Relaxed structures from a DFT study of EtI adsorbed on bare Ru(0001)

They can include metastable forms and reference structures, such as a clean host or a free molecule. Learned potentials proposed many of the starting structures, and made any amorphous part.

A slab (C2H5IRu64), relaxed in r2SCAN+rVV10 with the first 32 atoms held:
72
Lattice="10.788 0 0 -5.394 9.3427 0 0 0 27" pbc="T T F"
Ru 0 1.557 5
Ru 2.697 1.557 5
Ru 5.394 1.557 5
Ru 8.091 1.557 5
Ru -1.349 3.893 5
Ru 1.349 3.893 5
Ru 4.045 3.893 5
Ru 6.743 3.893 5
Ru -2.697 6.229 5
Ru 0 6.229 5
Ru 2.697 6.229 5
Ru 5.394 6.229 5
Ru -4.045 8.564 5
Ru -1.349 8.564 5
Ru 1.349 8.564 5
Ru 4.045 8.564 5
Ru 1.349 0.779 7.126
Ru 4.045 0.779 7.126
Ru 6.743 0.779 7.126
Ru 9.44 0.779 7.126
Ru 0 3.114 7.126
Ru 2.697 3.114 7.126
Ru 5.394 3.114 7.126
Ru 8.091 3.114 7.126
Ru -1.349 5.45 7.126
Ru 1.349 5.45 7.126
Ru 4.045 5.45 7.126
Ru 6.743 5.45 7.126
Ru -2.697 7.786 7.126
Ru 0 7.786 7.126
Ru 2.697 7.786 7.126
Ru 5.394 7.786 7.126
Ru 0.005 1.554 9.243
Ru 2.71 1.551 9.241
Ru 5.403 1.552 9.243
Ru 8.101 1.552 9.244
Ru -1.349 3.889 9.245
Ru 1.356 3.892 9.246
Ru 0.011 6.219 9.243
Ru 2.705 6.219 9.245
Ru 5.402 6.225 9.249
Ru -1.339 8.563 9.246
Ru 1.357 8.562 9.246
Ru 4.056 8.562 9.246
Ru 4.061 3.89 9.25
Ru 6.752 3.885 9.255
Ru -2.687 6.226 9.25
Ru -4.037 8.557 9.25
Ru 1.354 0.727 11.278
Ru 4.061 0.765 11.292
Ru 6.746 0.779 11.299
Ru 9.436 0.763 11.296
Ru -0.013 3.121 11.33
Ru 2.72 3.115 11.332
Ru 5.415 3.107 11.295
Ru 8.078 3.108 11.295
Ru 6.749 5.447 11.297
Ru -1.355 5.461 11.289
Ru 1.358 5.502 11.3
Ru 4.064 5.463 11.294
Ru -2.686 7.786 11.297
Ru 0.004 7.781 11.294
Ru 2.701 7.783 11.293
Ru 5.397 7.782 11.296
I 1.327 3.263 13.641
H 1.599 0.585 13.926
H 9.883 0.972 14.051
C 1.141 1.256 14.661
C -0.296 0.959 14.962
H 5.019 9.294 15.383
H 1.786 1.371 15.531
H -0.724 1.664 15.676

A slab (C2H5IRu64), relaxed in r2SCAN+rVV10 with the first 32 atoms held:
72
Lattice="10.788 0 0 -5.394 9.3427 0 0 0 27" pbc="T T F"
Ru 0 1.557 5
Ru 2.697 1.557 5
Ru 5.394 1.557 5
Ru 8.091 1.557 5
Ru -1.349 3.893 5
Ru 1.349 3.893 5
Ru 4.045 3.893 5
Ru 6.743 3.893 5
Ru -2.697 6.229 5
Ru 0 6.229 5
Ru 2.697 6.229 5
Ru 5.394 6.229 5
Ru -4.045 8.564 5
Ru -1.349 8.564 5
Ru 1.349 8.564 5
Ru 4.045 8.564 5
Ru 1.349 0.779 7.126
Ru 4.045 0.779 7.126
Ru 6.743 0.779 7.126
Ru 9.44 0.779 7.126
Ru 0 3.114 7.126
Ru 2.697 3.114 7.126
Ru 5.394 3.114 7.126
Ru 8.091 3.114 7.126
Ru -1.349 5.45 7.126
Ru 1.349 5.45 7.126
Ru 4.045 5.45 7.126
Ru 6.743 5.45 7.126
Ru -2.697 7.786 7.126
Ru 0 7.786 7.126
Ru 2.697 7.786 7.126
Ru 5.394 7.786 7.126
Ru 2.708 1.549 9.242
Ru 0.004 1.552 9.246
Ru 5.4 1.551 9.246
Ru 8.105 1.552 9.246
Ru -1.344 3.894 9.249
Ru 1.355 3.892 9.242
Ru 0.009 6.223 9.244
Ru 2.703 6.221 9.246
Ru 5.401 6.223 9.249
Ru -4.036 8.551 9.246
Ru -1.339 8.56 9.244
Ru 1.355 8.559 9.246
Ru 4.058 8.562 9.243
Ru 4.056 3.889 9.25
Ru 6.75 3.886 9.25
Ru -2.685 6.224 9.255
Ru 9.398 0.748 11.3
Ru 1.356 0.757 11.328
Ru 4.064 0.774 11.294
Ru 6.748 0.778 11.294
Ru -0.008 3.125 11.333
Ru 2.742 3.139 11.278
Ru 5.4 3.107 11.297
Ru 8.079 3.114 11.292
Ru 4.048 5.449 11.296
Ru 6.748 5.447 11.297
Ru -1.348 5.465 11.296
Ru 1.36 5.463 11.293
Ru -2.681 7.771 11.294
Ru 0.001 7.782 11.299
Ru 2.702 7.785 11.293
Ru 5.393 7.763 11.291
I 0.558 1.845 13.641
H 2.739 3.421 13.942
H 3.658 1.058 14.048
C 2.388 2.684 14.67
C 3.364 1.586 14.963
H 4.276 2.019 15.386
H 1.964 3.175 15.545
H 2.969 0.858 15.674

A slab (C2H5IRu64), relaxed in r2SCAN+rVV10 with the first 32 atoms held:
72
Lattice="10.788 0 0 -5.394 9.3427 0 0 0 27" pbc="T T F"
Ru 0 1.557 5
Ru 2.697 1.557 5
Ru 5.394 1.557 5
Ru 8.091 1.557 5
Ru -1.349 3.893 5
Ru 1.349 3.893 5
Ru 4.045 3.893 5
Ru 6.743 3.893 5
Ru -2.697 6.229 5
Ru 0 6.229 5
Ru 2.697 6.229 5
Ru 5.394 6.229 5
Ru -4.045 8.564 5
Ru -1.349 8.564 5
Ru 1.349 8.564 5
Ru 4.045 8.564 5
Ru 1.349 0.779 7.126
Ru 4.045 0.779 7.126
Ru 6.743 0.779 7.126
Ru 9.44 0.779 7.126
Ru 0 3.114 7.126
Ru 2.697 3.114 7.126
Ru 5.394 3.114 7.126
Ru 8.091 3.114 7.126
Ru -1.349 5.45 7.126
Ru 1.349 5.45 7.126
Ru 4.045 5.45 7.126
Ru 6.743 5.45 7.126
Ru -2.697 7.786 7.126
Ru 0 7.786 7.126
Ru 2.697 7.786 7.126
Ru 5.394 7.786 7.126
Ru 0.008 1.557 9.246
Ru 8.09 1.553 9.245
Ru -1.337 3.883 9.243
Ru 1.357 3.883 9.245
Ru 4.054 3.889 9.249
Ru -2.688 6.227 9.246
Ru 0.009 6.226 9.246
Ru 2.707 6.226 9.246
Ru -4.032 8.558 9.241
Ru -1.34 8.559 9.243
Ru 1.358 8.559 9.244
Ru 4.05 8.561 9.242
Ru 5.403 1.55 9.255
Ru 2.712 1.555 9.251
Ru 6.753 3.89 9.25
Ru 5.402 6.221 9.25
Ru 1.371 0.78 11.332
Ru 4.067 0.771 11.295
Ru 6.73 0.772 11.296
Ru 9.426 0.785 11.33
Ru 2.715 3.127 11.294
Ru 5.401 3.111 11.297
Ru 8.084 3.125 11.289
Ru 0.01 3.166 11.3
Ru -1.345 5.445 11.294
Ru 1.352 5.447 11.293
Ru 4.048 5.447 11.296
Ru 6.753 5.451 11.297
Ru 5.399 7.734 11.278
Ru -2.682 7.772 11.292
Ru 0.003 7.787 11.299
Ru 2.694 7.77 11.296
I -0.021 0.933 13.641
H 5.645 7.599 13.942
H 3.14 7.985 14.05
C 5.183 8.273 14.671
C 3.745 7.978 14.966
H 3.663 6.973 15.392
H 5.822 8.393 15.545
H 3.312 8.687 15.673

A slab (C2H5IRu64), relaxed in r2SCAN+rVV10 with the first 32 atoms held:
72
Lattice="10.788 0 0 -5.394 9.3427 0 0 0 27" pbc="T T F"
Ru 0 1.557 5
Ru 2.697 1.557 5
Ru 5.394 1.557 5
Ru 8.091 1.557 5
Ru -1.349 3.893 5
Ru 1.349 3.893 5
Ru 4.045 3.893 5
Ru 6.743 3.893 5
Ru -2.697 6.229 5
Ru 0 6.229 5
Ru 2.697 6.229 5
Ru 5.394 6.229 5
Ru -4.045 8.564 5
Ru -1.349 8.564 5
Ru 1.349 8.564 5
Ru 4.045 8.564 5
Ru 1.349 0.779 7.126
Ru 4.045 0.779 7.126
Ru 6.743 0.779 7.126
Ru 9.44 0.779 7.126
Ru 0 3.114 7.126
Ru 2.697 3.114 7.126
Ru 5.394 3.114 7.126
Ru 8.091 3.114 7.126
Ru -1.349 5.45 7.126
Ru 1.349 5.45 7.126
Ru 4.045 5.45 7.126
Ru 6.743 5.45 7.126
Ru -2.697 7.786 7.126
Ru 0 7.786 7.126
Ru 2.697 7.786 7.126
Ru 5.394 7.786 7.126
Ru 2.696 1.557 9.237
Ru 8.109 1.564 9.243
Ru 4.058 3.882 9.244
Ru 6.746 3.88 9.248
Ru -2.691 6.24 9.236
Ru 5.399 6.221 9.242
Ru -4.022 8.558 9.242
Ru -1.351 8.562 9.238
Ru 1.366 8.556 9.246
Ru 0.008 1.55 9.255
Ru 5.399 1.558 9.255
Ru -1.342 3.885 9.254
Ru 1.36 3.89 9.251
Ru 0.009 6.217 9.25
Ru 2.701 6.224 9.252
Ru 4.046 8.56 9.25
Ru 1.339 0.781 11.288
Ru 4.027 0.78 11.31
Ru 6.766 0.791 11.303
Ru 9.458 0.783 11.291
Ru 0.017 3.087 11.294
Ru 2.69 3.126 11.296
Ru 5.393 3.133 11.296
Ru 8.1 3.095 11.285
Ru -1.335 5.428 11.308
Ru 1.38 5.432 11.29
Ru 4.027 5.442 11.29
Ru 6.75 5.455 11.321
Ru 0.019 7.78 11.296
Ru 2.727 7.76 11.297
Ru 5.362 7.808 11.274
Ru -2.731 7.715 11.362
H 6.764 5.824 13.2
C -3.18 6.615 13.183
H -1.341 5.308 13.331
I 5.411 0.042 13.522
H -3.668 7.389 13.787
C -2 6.003 13.923
H -1.332 6.768 14.316
H -2.33 5.354 14.743

A slab (C2H5IRu64), relaxed in rev-vdW-DF2 with the first 32 atoms held:
72
Lattice="10.8452 0 0 -5.4226 9.3922 0 0 0 27.1431" pbc="T T F"
Ru 0 1.565 5.026
Ru 2.711 1.565 5.026
Ru 5.423 1.565 5.026
Ru 8.134 1.565 5.026
Ru -1.356 3.914 5.026
Ru 1.356 3.914 5.026
Ru 4.066 3.914 5.026
Ru 6.779 3.914 5.026
Ru -2.711 6.262 5.026
Ru 0 6.262 5.026
Ru 2.711 6.262 5.026
Ru 5.423 6.262 5.026
Ru -4.066 8.609 5.026
Ru -1.356 8.609 5.026
Ru 1.356 8.609 5.026
Ru 4.066 8.609 5.026
Ru 1.356 0.783 7.164
Ru 4.066 0.783 7.164
Ru 6.779 0.783 7.164
Ru 9.49 0.783 7.164
Ru 0 3.131 7.164
Ru 2.711 3.131 7.164
Ru 5.423 3.131 7.164
Ru 8.134 3.131 7.164
Ru -1.356 5.479 7.164
Ru 1.356 5.479 7.164
Ru 4.066 5.479 7.164
Ru 6.779 5.479 7.164
Ru -2.711 7.827 7.164
Ru 0 7.827 7.164
Ru 2.711 7.827 7.164
Ru 5.423 7.827 7.164
Ru 0 1.562 9.298
Ru 2.717 1.566 9.294
Ru 5.437 1.564 9.295
Ru 8.142 1.559 9.303
Ru -1.347 3.911 9.297
Ru 1.365 3.905 9.293
Ru 4.074 3.905 9.29
Ru 6.785 3.911 9.296
Ru -2.704 6.257 9.297
Ru 0.007 6.26 9.294
Ru 2.718 6.26 9.294
Ru 5.43 6.261 9.294
Ru -4.064 8.606 9.29
Ru -1.345 8.605 9.29
Ru 1.363 8.605 9.291
Ru 4.075 8.605 9.292
Ru -2.711 7.776 11.339
Ru 1.34 0.786 11.392
Ru 4.09 0.787 11.387
Ru 6.797 0.777 11.356
Ru 9.477 0.775 11.358
Ru -0.007 3.143 11.353
Ru 5.439 3.144 11.353
Ru 8.138 3.129 11.358
Ru 2.716 3.183 11.361
Ru -1.348 5.48 11.357
Ru 1.358 5.476 11.355
Ru 4.069 5.476 11.354
Ru 6.779 5.479 11.357
Ru 0.012 7.815 11.355
Ru 2.713 7.828 11.36
Ru 5.417 7.813 11.355
I 2.74 0.963 13.711
H -2.961 7.665 14.05
H -0.447 8.041 14.165
C -2.499 8.347 14.78
C -1.058 8.054 15.085
H -0.979 7.049 15.534
H -3.147 8.486 15.654
H -0.621 8.778 15.788

A slab (C2H5IRu64), relaxed in vdW-DF2 with the first 32 atoms held:
72
Lattice="11.1785 0 0 -5.5893 9.6809 0 0 0 27.9774" pbc="T T F"
Ru 0 1.613 5.181
Ru 2.795 1.613 5.181
Ru 5.589 1.613 5.181
Ru 8.384 1.613 5.181
Ru -1.398 4.034 5.181
Ru 1.398 4.034 5.181
Ru 4.191 4.034 5.181
Ru 6.987 4.034 5.181
Ru -2.795 6.455 5.181
Ru 0 6.455 5.181
Ru 2.795 6.455 5.181
Ru 5.589 6.455 5.181
Ru -4.191 8.874 5.181
Ru -1.398 8.874 5.181
Ru 1.398 8.874 5.181
Ru 4.191 8.874 5.181
Ru 1.398 0.807 7.384
Ru 4.191 0.807 7.384
Ru 6.987 0.807 7.384
Ru 9.782 0.807 7.384
Ru 0 3.227 7.384
Ru 2.795 3.227 7.384
Ru 5.589 3.227 7.384
Ru 8.384 3.227 7.384
Ru -1.398 5.647 7.384
Ru 1.398 5.647 7.384
Ru 4.191 5.647 7.384
Ru 6.987 5.647 7.384
Ru -2.795 8.068 7.384
Ru 0 8.068 7.384
Ru 2.795 8.068 7.384
Ru 5.589 8.068 7.384
Ru 0.003 1.608 9.592
Ru 2.8 1.616 9.582
Ru 5.599 1.609 9.589
Ru 8.391 1.607 9.588
Ru -1.389 4.03 9.581
Ru 1.406 4.027 9.576
Ru 4.198 4.028 9.574
Ru 6.992 4.03 9.58
Ru -2.788 6.449 9.581
Ru 0.006 6.454 9.578
Ru 2.801 6.454 9.579
Ru 5.596 6.454 9.578
Ru -4.189 8.872 9.575
Ru -1.387 8.872 9.576
Ru 1.404 8.871 9.576
Ru 4.199 8.871 9.577
Ru 1.38 0.815 11.741
Ru 4.214 0.813 11.741
Ru 7.007 0.8 11.704
Ru 9.766 0.798 11.706
Ru -0.007 3.24 11.699
Ru 5.607 3.243 11.699
Ru 8.388 3.225 11.704
Ru 2.797 3.289 11.702
Ru -1.39 5.649 11.703
Ru 1.398 5.645 11.702
Ru 4.195 5.646 11.701
Ru 6.986 5.648 11.703
Ru -2.795 8.005 11.679
Ru 0.011 8.056 11.701
Ru 2.796 8.07 11.707
Ru 5.586 8.055 11.701
I 2.837 1 14.247
H -3.083 7.959 14.72
H -0.551 8.223 14.746
C -2.576 8.631 15.409
C -1.125 8.3 15.674
H -1.067 7.324 16.171
H -3.177 8.836 16.291
H -0.647 9.037 16.323

A slab (C2H5IRu64), relaxed in rev-vdW-DF2 with the first 32 atoms held:
72
Lattice="10.8452 0 0 -5.4226 9.3922 0 0 0 27.1431" pbc="T T F"
Ru 0 1.565 5.026
Ru 2.711 1.565 5.026
Ru 5.423 1.565 5.026
Ru 8.134 1.565 5.026
Ru -1.356 3.914 5.026
Ru 1.356 3.914 5.026
Ru 4.066 3.914 5.026
Ru 6.779 3.914 5.026
Ru -2.711 6.262 5.026
Ru 0 6.262 5.026
Ru 2.711 6.262 5.026
Ru 5.423 6.262 5.026
Ru -4.066 8.609 5.026
Ru -1.356 8.609 5.026
Ru 1.356 8.609 5.026
Ru 4.066 8.609 5.026
Ru 1.356 0.783 7.164
Ru 4.066 0.783 7.164
Ru 6.779 0.783 7.164
Ru 9.49 0.783 7.164
Ru 0 3.131 7.164
Ru 2.711 3.131 7.164
Ru 5.423 3.131 7.164
Ru 8.134 3.131 7.164
Ru -1.356 5.479 7.164
Ru 1.356 5.479 7.164
Ru 4.066 5.479 7.164
Ru 6.779 5.479 7.164
Ru -2.711 7.827 7.164
Ru 0 7.827 7.164
Ru 2.711 7.827 7.164
Ru 5.423 7.827 7.164
Ru 0.007 1.559 9.302
Ru 2.708 1.566 9.285
Ru 5.426 1.568 9.302
Ru 8.15 1.574 9.29
Ru -1.35 3.907 9.302
Ru 1.366 3.911 9.298
Ru 4.078 3.903 9.291
Ru 6.78 3.901 9.296
Ru -2.705 6.273 9.284
Ru 0.008 6.251 9.297
Ru 2.714 6.258 9.298
Ru 5.426 6.255 9.29
Ru -4.045 8.605 9.29
Ru -1.359 8.608 9.287
Ru 1.371 8.602 9.295
Ru 4.066 8.605 9.297
Ru 1.347 0.784 11.35
Ru 8.142 3.114 11.346
Ru 5.389 7.85 11.335
Ru 4.045 0.786 11.37
Ru 6.803 0.796 11.364
Ru 9.506 0.787 11.351
Ru 0.016 3.107 11.355
Ru 2.705 3.142 11.357
Ru 5.42 3.153 11.358
Ru -1.338 5.454 11.367
Ru 1.384 5.462 11.35
Ru 4.049 5.47 11.352
Ru 6.786 5.484 11.38
Ru -2.747 7.756 11.423
Ru 0.018 7.819 11.357
Ru 2.742 7.802 11.358
H 6.788 5.854 13.268
C -3.21 6.653 13.252
H -1.35 5.368 13.409
I 5.439 0.039 13.584
H -3.708 7.438 13.85
C -2.029 6.051 14.007
H -1.37 6.827 14.415
H -2.362 5.389 14.827

A slab (C2H5IRu64), relaxed in vdW-DF2 with the first 32 atoms held:
72
Lattice="11.1785 0 0 -5.5893 9.6809 0 0 0 27.9774" pbc="T T F"
Ru 0 1.613 5.181
Ru 2.795 1.613 5.181
Ru 5.589 1.613 5.181
Ru 8.384 1.613 5.181
Ru -1.398 4.034 5.181
Ru 1.398 4.034 5.181
Ru 4.191 4.034 5.181
Ru 6.987 4.034 5.181
Ru -2.795 6.455 5.181
Ru 0 6.455 5.181
Ru 2.795 6.455 5.181
Ru 5.589 6.455 5.181
Ru -4.191 8.874 5.181
Ru -1.398 8.874 5.181
Ru 1.398 8.874 5.181
Ru 4.191 8.874 5.181
Ru 1.398 0.807 7.384
Ru 4.191 0.807 7.384
Ru 6.987 0.807 7.384
Ru 9.782 0.807 7.384
Ru 0 3.227 7.384
Ru 2.795 3.227 7.384
Ru 5.589 3.227 7.384
Ru 8.384 3.227 7.384
Ru -1.398 5.647 7.384
Ru 1.398 5.647 7.384
Ru 4.191 5.647 7.384
Ru 6.987 5.647 7.384
Ru -2.795 8.068 7.384
Ru 0 8.068 7.384
Ru 2.795 8.068 7.384
Ru 5.589 8.068 7.384
Ru 0.008 1.604 9.585
Ru 2.792 1.612 9.575
Ru 5.593 1.616 9.588
Ru 8.4 1.623 9.574
Ru -1.393 4.028 9.583
Ru 1.408 4.03 9.585
Ru 4.2 4.026 9.575
Ru 6.986 4.023 9.591
Ru 0.004 6.448 9.581
Ru 5.589 6.448 9.569
Ru -2.785 6.47 9.584
Ru 2.799 6.45 9.579
Ru -4.164 8.868 9.581
Ru -1.404 8.873 9.572
Ru 1.411 8.867 9.58
Ru 4.186 8.871 9.582
Ru 1.387 0.813 11.699
Ru 4.167 0.81 11.72
Ru 7.016 0.822 11.708
Ru 9.798 0.81 11.694
Ru 0.008 3.212 11.703
Ru 2.789 3.239 11.702
Ru 5.576 3.248 11.701
Ru 8.399 3.225 11.693
Ru -1.36 5.608 11.691
Ru 1.413 5.631 11.697
Ru 4.172 5.64 11.697
Ru 6.998 5.638 11.714
Ru 2.82 8.036 11.7
Ru 0.007 8.051 11.707
Ru 5.542 8.101 11.672
Ru -2.85 7.978 11.805
H 7.01 6.178 13.704
C -3.487 7.079 13.765
I 5.642 0.081 14.061
H -4.143 7.841 14.198
H -1.685 5.946 14.34
C -2.37 6.696 14.754
H -1.774 7.564 15.033
H -2.799 6.27 15.67
